Relaxed point defects in SiB3N4 (R-3m)

Each is one defect in a periodic cell, named by the atoms that it adds and removes. Nearby atoms may have rearranged, and its site needn't be the most stable one. Unless it was free, the lattice is the bulk crystal's, which may come from another functional.

N in place of one B atom (B35N49Si12, charge +2), loosely relaxed in r2SCAN+rVV10:
96
Lattice="5.1635 -8.9434 0 -2.5817 -7.4528 6.7688 -7.7452 -1.4906 -6.7688" pbc="T T T"
Si -2.557 -10.49 -5.656
Si -5.165 -5.969 -5.645
N -3.905 -11.207 -4.954
N -5.105 -8.953 -5.001
N -2.464 -8.849 -4.961
N -6.492 -6.757 -4.95
N -3.772 -6.766 -5.016
N -7.73 -4.492 -4.99
N -5.148 -4.415 -4.961
N -6.392 -2.304 -4.956
B -3.843 -8.185 -4.946
B -6.438 -3.76 -4.934
B -5.173 -13.39 -1.855
B -9.031 -6.702 -1.862
N -3.951 -12.616 -1.846
N -1.225 -12.618 -1.809
B -6.448 -11.175 -1.834
B -3.89 -11.169 -1.839
B -1.283 -11.171 -1.828
N -5.169 -10.501 -1.816
N -0.006 -10.499 -1.843
N -2.586 -10.422 -1.779
B -7.744 -8.923 -1.828
B -2.582 -8.919 -1.822
B 2.566 -8.924 -1.831
N -1.36 -8.15 -1.823
N 1.346 -8.15 -1.815
N -6.525 -8.149 -1.779
N -3.807 -8.149 -1.83
B -6.463 -6.707 -1.826
B -3.863 -6.703 -1.817
B -1.305 -6.705 -1.814
B 1.293 -6.705 -1.829
N -7.748 -6.037 -1.845
N -5.167 -5.953 -1.76
N -2.585 -6.031 -1.82
N -0.006 -5.95 -1.77
B -5.161 -4.449 -1.813
B -0.006 -4.446 -1.82
N -3.945 -3.676 -1.801
N -1.23 -3.677 -1.808
B -3.889 -2.232 -1.825
B -1.289 -2.236 -1.817
N -2.589 -1.481 -1.771
Si -2.598 -13.409 -1.257
Si -5.154 -8.938 -1.183
Si -0.007 -8.941 -1.173
Si -2.585 -4.465 -1.174
Si -2.524 -13.397 1.117
Si 0.004 -8.953 1.17
Si -5.154 -8.941 1.169
Si -2.564 -4.472 1.188
N -2.663 -16.353 1.749
N -3.885 -15.642 1.793
B -1.269 -15.589 1.835
N -3.901 -14.304 1.795
N -1.214 -14.176 1.821
B -5.169 -13.441 1.821
B 0.027 -13.408 1.841
N -5.133 -11.954 1.774
N -2.583 -11.87 1.821
N 0.017 -11.917 1.78
N 2.604 -11.842 1.826
B -6.466 -11.19 1.822
B -3.844 -11.172 1.839
B -1.291 -11.179 1.844
B 1.326 -11.166 1.831
B 3.884 -11.179 1.837
N -6.532 -9.722 1.797
N -3.813 -9.732 1.834
N -1.354 -9.737 1.826
N 1.379 -9.721 1.802
B -7.777 -9.005 1.826
B -2.578 -8.966 1.839
B 2.605 -8.969 1.819
N -2.587 -7.463 1.779
N -5.2 -7.37 1.819
N 0.024 -7.386 1.815
B -3.886 -6.698 1.834
B -1.266 -6.713 1.832
B 1.3 -6.707 1.823
N -3.934 -5.257 1.82
N -1.209 -5.271 1.821
B 0.014 -4.508 1.833
N 1.208 -15.598 4.927
B 1.268 -14.154 4.914
N -0.009 -13.483 4.927
N 1.353 -11.129 4.933
B -1.303 -9.687 4.946
N -1.223 -6.656 4.922
N 2.576 -13.406 4.98
N -1.363 -11.129 4.955
N -2.587 -9.014 4.969
N -0.004 -8.932 5.002
Si -2.59 -7.428 5.511
Si -0.001 -11.918 5.557

N in place of one B atom (B35N49Si12, charge -2), loosely relaxed in r2SCAN+rVV10:
96
Lattice="5.1635 -8.9434 0 -2.5817 -7.4528 6.7688 -7.7452 -1.4906 -6.7688" pbc="T T T"
Si -5.14 -6.006 -5.588
Si -2.477 -10.046 -5.237
N -7.723 -4.463 -5.03
N -5.155 -4.414 -4.982
B -6.433 -3.688 -4.958
N -3.826 -6.85 -4.919
N -6.349 -2.229 -4.916
B -4.016 -8.253 -4.585
N -2.991 -9.008 -3.954
B -2.653 -8.883 -2.448
N -1.361 -8.094 -2.078
B -1.314 -6.675 -1.984
N -3.953 -12.6 -1.853
B -3.868 -11.148 -1.884
B -1.308 -11.149 -1.882
N -0.014 -10.472 -1.862
N -2.584 -10.423 -1.887
B -3.867 -6.667 -1.858
N -7.753 -6.005 -1.932
N -2.587 -5.967 -1.95
B -5.173 -13.358 -1.836
N -1.229 -12.6 -1.823
B -6.44 -11.128 -1.778
N -5.159 -10.465 -1.813
N -3.822 -8.078 -1.813
N 1.341 -8.102 -1.786
B -9.027 -6.683 -1.796
B -6.473 -6.675 -1.832
B 1.287 -6.66 -1.849
N -5.175 -5.907 -1.759
N -0.009 -5.895 -1.811
B -5.171 -4.412 -1.808
B -0.006 -4.39 -1.786
N -3.948 -3.634 -1.765
N -1.223 -3.606 -1.755
B -3.897 -2.187 -1.785
B -7.757 -8.874 -1.709
B 2.569 -8.87 -1.718
N -8.988 -8.121 -1.708
N -6.526 -8.115 -1.734
N -2.596 -1.429 -1.654
N -7.747 -10.378 -1.636
B -1.28 -2.158 -1.62
Si -0.104 -8.873 -1.303
Si -2.598 -13.403 -1.243
Si -5.119 -8.894 -1.159
Si -2.582 -4.458 -1.2
N -3.652 -15.834 1.12
Si -2.595 -13.542 1.081
Si -0.035 -8.971 1.061
Si -2.556 -4.495 1.138
Si -5.114 -8.993 1.186
N 1.355 -9.768 1.624
N -2.418 -16.47 1.659
N -3.896 -14.427 1.726
N -1.169 -14.264 1.662
B 0.034 -13.481 1.734
N 0.025 -11.983 1.665
N 2.614 -11.844 1.717
B -1.288 -11.259 1.746
B 1.319 -11.202 1.693
B 3.897 -11.127 1.728
N 3.841 -9.693 1.703
B 2.58 -8.989 1.719
N 2.497 -7.49 1.74
B -1.187 -15.699 1.763
B -5.116 -13.646 1.822
N -5.121 -12.064 1.771
N -2.56 -11.962 1.764
B -6.417 -11.263 1.831
B -3.837 -11.283 1.805
N -6.449 -9.812 1.826
N -3.774 -9.823 1.807
N -1.341 -9.808 1.757
B -7.659 -9.005 1.819
B -2.56 -9.038 1.805
N -2.555 -7.513 1.774
N -0.027 -7.419 1.76
B -3.835 -6.748 1.846
B -1.278 -6.732 1.808
B 1.237 -6.736 1.761
N -3.896 -5.296 1.798
N -1.214 -5.277 1.803
N 1.213 -5.283 1.769
B 0.007 -4.484 1.803
N -5.086 -7.44 1.883
N -0.011 -13.44 4.896
B 1.269 -14.124 4.976
N 2.57 -13.371 5.01
N -1.372 -11.06 5.041
N 1.351 -11.086 4.96
N 1.212 -15.559 5.106
B -1.32 -9.61 5.158
N -2.592 -8.937 5.351
Si 0.003 -11.892 5.578
Si -2.586 -7.291 5.892

N in place of one B atom (B35N49Si12, charge +1, atomic moments summing to 0.7 μB), loosely relaxed in r2SCAN+rVV10:
96
Lattice="5.1635 -8.9434 0 -2.5817 -7.4528 6.7688 -7.7452 -1.4906 -6.7688" pbc="T T T"
Si -2.562 -10.456 -5.656
Si -5.155 -5.968 -5.609
N -3.916 -11.205 -4.973
N -5.12 -8.95 -4.994
N -6.503 -6.753 -4.956
N -3.783 -6.758 -4.961
N -7.735 -4.481 -5.009
N -5.151 -4.402 -4.957
N -6.395 -2.29 -4.969
N -2.506 -8.859 -4.943
B -3.836 -8.187 -4.924
B -6.439 -3.742 -4.949
B -9.024 -6.707 -1.858
B -5.165 -13.393 -1.848
N -3.941 -12.621 -1.842
N -1.224 -12.624 -1.828
B -6.441 -11.177 -1.831
B -3.883 -11.174 -1.836
B -1.277 -11.177 -1.832
N -5.162 -10.503 -1.814
N 0 -10.502 -1.829
N -2.58 -10.426 -1.772
B -7.739 -8.926 -1.84
B -2.579 -8.922 -1.818
B 2.575 -8.925 -1.833
N -6.519 -8.151 -1.81
N -3.805 -8.152 -1.817
N -1.356 -8.152 -1.807
N 1.352 -8.155 -1.812
B -6.459 -6.709 -1.84
B -3.858 -6.707 -1.821
B -1.302 -6.708 -1.816
B 1.299 -6.709 -1.823
N -7.743 -6.038 -1.85
N -5.161 -5.953 -1.772
N -2.581 -6.031 -1.819
N 0 -5.954 -1.761
B 0 -4.45 -1.817
B -5.16 -4.45 -1.829
N -3.938 -3.681 -1.812
N -1.225 -3.682 -1.811
B -3.884 -2.236 -1.829
B -1.281 -2.239 -1.829
N -2.583 -1.484 -1.774
Si -2.587 -13.414 -1.228
Si -5.161 -8.936 -1.176
Si -0.001 -8.942 -1.165
Si -2.581 -4.465 -1.168
Si -2.556 -13.412 1.112
Si 0.002 -8.95 1.169
Si -5.158 -8.94 1.169
Si -2.572 -4.474 1.171
N -2.634 -16.366 1.778
N -3.888 -15.641 1.834
B -1.286 -15.601 1.84
N -3.909 -14.264 1.82
N -1.224 -14.178 1.806
B -5.158 -13.447 1.843
B 0.015 -13.418 1.822
N -5.148 -11.946 1.778
N -2.588 -11.867 1.801
N 0.01 -11.923 1.763
N 2.597 -11.844 1.811
B -6.466 -11.173 1.829
B -3.856 -11.177 1.827
B -1.299 -11.182 1.821
B 1.317 -11.169 1.823
B 3.877 -11.172 1.817
N -6.528 -9.71 1.814
N -3.809 -9.735 1.818
N -1.359 -9.737 1.813
N 1.37 -9.724 1.808
B -7.777 -8.978 1.836
B -2.582 -8.962 1.826
B 2.596 -8.963 1.819
N -2.588 -7.457 1.769
N -5.197 -7.373 1.822
N 0.017 -7.383 1.814
B -3.895 -6.702 1.827
B -1.271 -6.708 1.825
B 1.297 -6.705 1.826
N -3.936 -5.257 1.812
N -1.214 -5.264 1.809
B 0.01 -4.497 1.82
N 1.218 -15.605 4.929
B 1.276 -14.16 4.92
N -0.002 -13.488 4.941
N 1.359 -11.132 4.942
B -1.301 -9.69 4.937
N -2.582 -9.016 4.94
N -1.218 -6.661 4.92
N 2.582 -13.409 4.981
N -1.357 -11.133 4.964
N 0 -8.937 4.995
Si -2.579 -7.439 5.536
Si 0.007 -11.922 5.577

N in place of one B atom (B35N49Si12, charge -1, atomic moments summing to 0.7 μB), loosely relaxed in r2SCAN+rVV10:
96
Lattice="5.1635 -8.9434 0 -2.5817 -7.4528 6.7688 -7.7452 -1.4906 -6.7688" pbc="T T T"
Si -5.145 -6.022 -5.61
Si -2.56 -10.161 -5.215
N -3.805 -6.861 -4.954
N -7.729 -4.481 -5.017
N -5.157 -4.425 -5.004
B -6.438 -3.712 -4.963
N -6.359 -2.244 -4.928
B -4.001 -8.26 -4.603
N -2.948 -9.016 -3.994
B -2.635 -8.89 -2.457
N -1.349 -8.096 -2.102
B -1.306 -6.673 -1.991
N -2.58 -5.968 -1.972
N -1.219 -12.595 -1.892
B -3.866 -11.144 -1.891
B -1.296 -11.144 -1.918
N -0.006 -10.466 -1.883
N -2.579 -10.421 -1.909
N -3.815 -8.08 -1.873
B -3.86 -6.666 -1.89
B 1.29 -6.658 -1.852
N -7.751 -6.008 -1.873
B -5.169 -13.355 -1.818
N -6.39 -12.575 -1.791
N -3.948 -12.596 -1.837
B -6.438 -11.127 -1.772
N -5.156 -10.464 -1.828
N 1.344 -8.101 -1.787
B -9.032 -6.677 -1.774
B -6.463 -6.673 -1.821
N -5.166 -5.905 -1.777
N -0.005 -5.894 -1.815
B -5.16 -4.409 -1.843
B -0.002 -4.387 -1.786
N -3.94 -3.632 -1.781
N -1.218 -3.604 -1.753
B -3.89 -2.185 -1.794
B -7.753 -8.874 -1.684
B 2.569 -8.871 -1.714
N -6.523 -8.112 -1.731
N -2.592 -1.428 -1.652
N -7.744 -10.375 -1.623
N -8.982 -8.112 -1.641
B -1.276 -2.157 -1.615
Si -2.569 -13.376 -1.264
Si -0.1 -8.874 -1.302
Si -5.103 -8.889 -1.191
Si -2.577 -4.46 -1.213
Si -2.523 -13.475 1.062
Si -5.107 -8.986 1.146
Si -0.044 -8.966 1.06
Si -2.558 -4.511 1.136
N -3.698 -15.821 1.339
N -3.856 -14.412 1.622
N 1.339 -9.77 1.636
N -2.45 -16.43 1.652
N -1.169 -14.238 1.727
N -5.12 -12.067 1.713
N 0.021 -11.976 1.692
N 2.598 -11.865 1.725
B 1.313 -11.204 1.707
N -6.47 -9.804 1.742
B -1.192 -15.665 1.79
B -5.118 -13.631 1.756
B 0.045 -13.468 1.775
N -2.566 -11.942 1.797
B -6.429 -11.263 1.774
B -3.843 -11.27 1.796
B -1.287 -11.243 1.779
B 3.878 -11.167 1.757
N -3.788 -9.816 1.808
N -1.349 -9.798 1.768
N 3.804 -9.736 1.768
B -7.681 -9.015 1.767
B -2.569 -9.032 1.811
B 2.557 -9.002 1.763
N -2.569 -7.512 1.775
N 2.501 -7.498 1.785
N -0.028 -7.421 1.772
B -3.848 -6.747 1.842
B -1.283 -6.736 1.813
B 1.235 -6.741 1.79
N -3.9 -5.298 1.808
N -1.214 -5.284 1.808
N 1.223 -5.29 1.796
B 0.01 -4.499 1.814
N -5.112 -7.435 1.857
N -0.008 -13.437 4.888
B 1.269 -14.121 4.982
N 2.572 -13.369 5.031
N -1.366 -11.059 5.04
N 1.212 -15.555 5.114
B -1.316 -9.611 5.168
N -2.588 -8.937 5.366
Si 0.002 -11.895 5.584
Si -2.601 -7.297 5.901
